Relaxed structures from a DFT study of CF adsorbed on Ir(111)

They can include metastable forms and reference structures, such as a clean host or a free molecule. Learned potentials proposed many of the starting structures, and made any amorphous part.

A slab (CFIr96), relaxed in rev-vdW-DF2 with the first 64 atoms held:
98
Lattice="10.9144 0 0 -5.4572 9.4522 0 0 0 27.5" pbc="T T F"
Ir 1.364 0.788 6
Ir 4.093 0.788 6
Ir 6.822 0.788 6
Ir 9.55 0.788 6
Ir 0 3.151 6
Ir 2.729 3.151 6
Ir 5.457 3.151 6
Ir 8.186 3.151 6
Ir -1.364 5.514 6
Ir 1.364 5.514 6
Ir 4.093 5.514 6
Ir 6.822 5.514 6
Ir -2.729 7.877 6
Ir 0 7.877 6
Ir 2.729 7.877 6
Ir 5.457 7.877 6
Ir 0 0 8.228
Ir 2.729 0 8.228
Ir 5.457 0 8.228
Ir 8.186 0 8.228
Ir -1.364 2.363 8.228
Ir 1.364 2.363 8.228
Ir 4.093 2.363 8.228
Ir 6.822 2.363 8.228
Ir -2.729 4.726 8.228
Ir 0 4.726 8.228
Ir 2.729 4.726 8.228
Ir 5.457 4.726 8.228
Ir -4.093 7.089 8.228
Ir -1.364 7.089 8.228
Ir 1.364 7.089 8.228
Ir 4.093 7.089 8.228
Ir 0 1.575 10.456
Ir 2.729 1.575 10.456
Ir 5.457 1.575 10.456
Ir 8.186 1.575 10.456
Ir -1.364 3.938 10.456
Ir 1.364 3.938 10.456
Ir 4.093 3.938 10.456
Ir 6.822 3.938 10.456
Ir -2.729 6.301 10.456
Ir 0 6.301 10.456
Ir 2.729 6.301 10.456
Ir 5.457 6.301 10.456
Ir -4.093 8.665 10.456
Ir -1.364 8.665 10.456
Ir 1.364 8.665 10.456
Ir 4.093 8.665 10.456
Ir 1.364 0.788 12.684
Ir 4.093 0.788 12.684
Ir 6.822 0.788 12.684
Ir 9.55 0.788 12.684
Ir 0 3.151 12.684
Ir 2.729 3.151 12.684
Ir 5.457 3.151 12.684
Ir 8.186 3.151 12.684
Ir -1.364 5.514 12.684
Ir 1.364 5.514 12.684
Ir 4.093 5.514 12.684
Ir 6.822 5.514 12.684
Ir -2.729 7.877 12.684
Ir 0 7.877 12.684
Ir 2.729 7.877 12.684
Ir 5.457 7.877 12.684
Ir -1.364 2.363 14.902
Ir 1.367 2.364 14.897
Ir 4.098 2.363 14.906
Ir 6.826 2.356 14.897
Ir -2.72 4.725 14.897
Ir 0.017 4.732 14.909
Ir 2.728 4.732 14.899
Ir 5.461 4.724 14.896
Ir -4.09 7.085 14.906
Ir -1.352 7.093 14.9
Ir 1.367 7.088 14.89
Ir 4.087 7.087 14.899
Ir 0.003 9.44 14.9
Ir 2.732 9.434 14.909
Ir 5.457 9.449 14.897
Ir -2.725 9.45 14.899
Ir 0.01 1.57 17.082
Ir 2.739 1.569 17.083
Ir 5.477 1.569 17.083
Ir 8.195 1.569 17.084
Ir -1.355 3.933 17.084
Ir 1.381 3.888 17.079
Ir 4.11 3.932 17.087
Ir 6.837 3.929 17.08
Ir -2.714 6.287 17.083
Ir 5.471 6.29 17.087
Ir -4.083 8.659 17.083
Ir -1.396 8.683 17.078
Ir 4.145 8.676 17.079
Ir -0.036 6.272 17.166
Ir 2.797 6.262 17.168
Ir 1.372 8.71 17.166
C 1.389 7.075 18.355
F 1.39 7.074 19.686

A slab (CFIr96), relaxed in rev-vdW-DF2 with the first 64 atoms held:
98
Lattice="10.9144 0 0 -5.4572 9.4522 0 0 0 27.5" pbc="T T F"
Ir 1.364 0.788 6
Ir 4.093 0.788 6
Ir 6.822 0.788 6
Ir 9.55 0.788 6
Ir 0 3.151 6
Ir 2.729 3.151 6
Ir 5.457 3.151 6
Ir 8.186 3.151 6
Ir -1.364 5.514 6
Ir 1.364 5.514 6
Ir 4.093 5.514 6
Ir 6.822 5.514 6
Ir -2.729 7.877 6
Ir 0 7.877 6
Ir 2.729 7.877 6
Ir 5.457 7.877 6
Ir 0 0 8.228
Ir 2.729 0 8.228
Ir 5.457 0 8.228
Ir 8.186 0 8.228
Ir -1.364 2.363 8.228
Ir 1.364 2.363 8.228
Ir 4.093 2.363 8.228
Ir 6.822 2.363 8.228
Ir -2.729 4.726 8.228
Ir 0 4.726 8.228
Ir 2.729 4.726 8.228
Ir 5.457 4.726 8.228
Ir -4.093 7.089 8.228
Ir -1.364 7.089 8.228
Ir 1.364 7.089 8.228
Ir 4.093 7.089 8.228
Ir 0 1.575 10.456
Ir 2.729 1.575 10.456
Ir 5.457 1.575 10.456
Ir 8.186 1.575 10.456
Ir -1.364 3.938 10.456
Ir 1.364 3.938 10.456
Ir 4.093 3.938 10.456
Ir 6.822 3.938 10.456
Ir -2.729 6.301 10.456
Ir 0 6.301 10.456
Ir 2.729 6.301 10.456
Ir 5.457 6.301 10.456
Ir -4.093 8.665 10.456
Ir -1.364 8.665 10.456
Ir 1.364 8.665 10.456
Ir 4.093 8.665 10.456
Ir 1.364 0.788 12.684
Ir 4.093 0.788 12.684
Ir 6.822 0.788 12.684
Ir 9.55 0.788 12.684
Ir 0 3.151 12.684
Ir 2.729 3.151 12.684
Ir 5.457 3.151 12.684
Ir 8.186 3.151 12.684
Ir -1.364 5.514 12.684
Ir 1.364 5.514 12.684
Ir 4.093 5.514 12.684
Ir 6.822 5.514 12.684
Ir -2.729 7.877 12.684
Ir 0 7.877 12.684
Ir 2.729 7.877 12.684
Ir 5.457 7.877 12.684
Ir 2.738 0.002 14.902
Ir 8.183 0 14.901
Ir -1.365 2.365 14.901
Ir 1.373 2.365 14.901
Ir 4.106 2.367 14.909
Ir 6.819 2.365 14.91
Ir -2.724 4.724 14.882
Ir 0.002 4.726 14.903
Ir 2.724 4.729 14.88
Ir 5.46 4.713 14.909
Ir -1.361 7.087 14.903
Ir 1.365 7.088 14.903
Ir 4.096 7.08 14.901
Ir 6.825 7.08 14.902
Ir 0.004 9.448 14.882
Ir -5.455 9.451 14.891
Ir 8.24 1.544 17.089
Ir 0.012 1.571 17.078
Ir 2.698 1.551 17.084
Ir -1.366 3.936 17.077
Ir 1.385 3.935 17.076
Ir -2.723 6.282 17.077
Ir 0.006 6.298 17.082
Ir 2.742 6.285 17.076
Ir 5.463 6.34 17.084
Ir -4.075 8.654 17.081
Ir -1.345 8.669 17.077
Ir 1.366 8.667 17.077
Ir 4.103 8.656 17.078
Ir 5.475 1.54 17.19
Ir 4.074 3.949 17.196
Ir 6.86 3.94 17.191
C 5.459 3.149 18.421
F 5.457 3.15 19.75
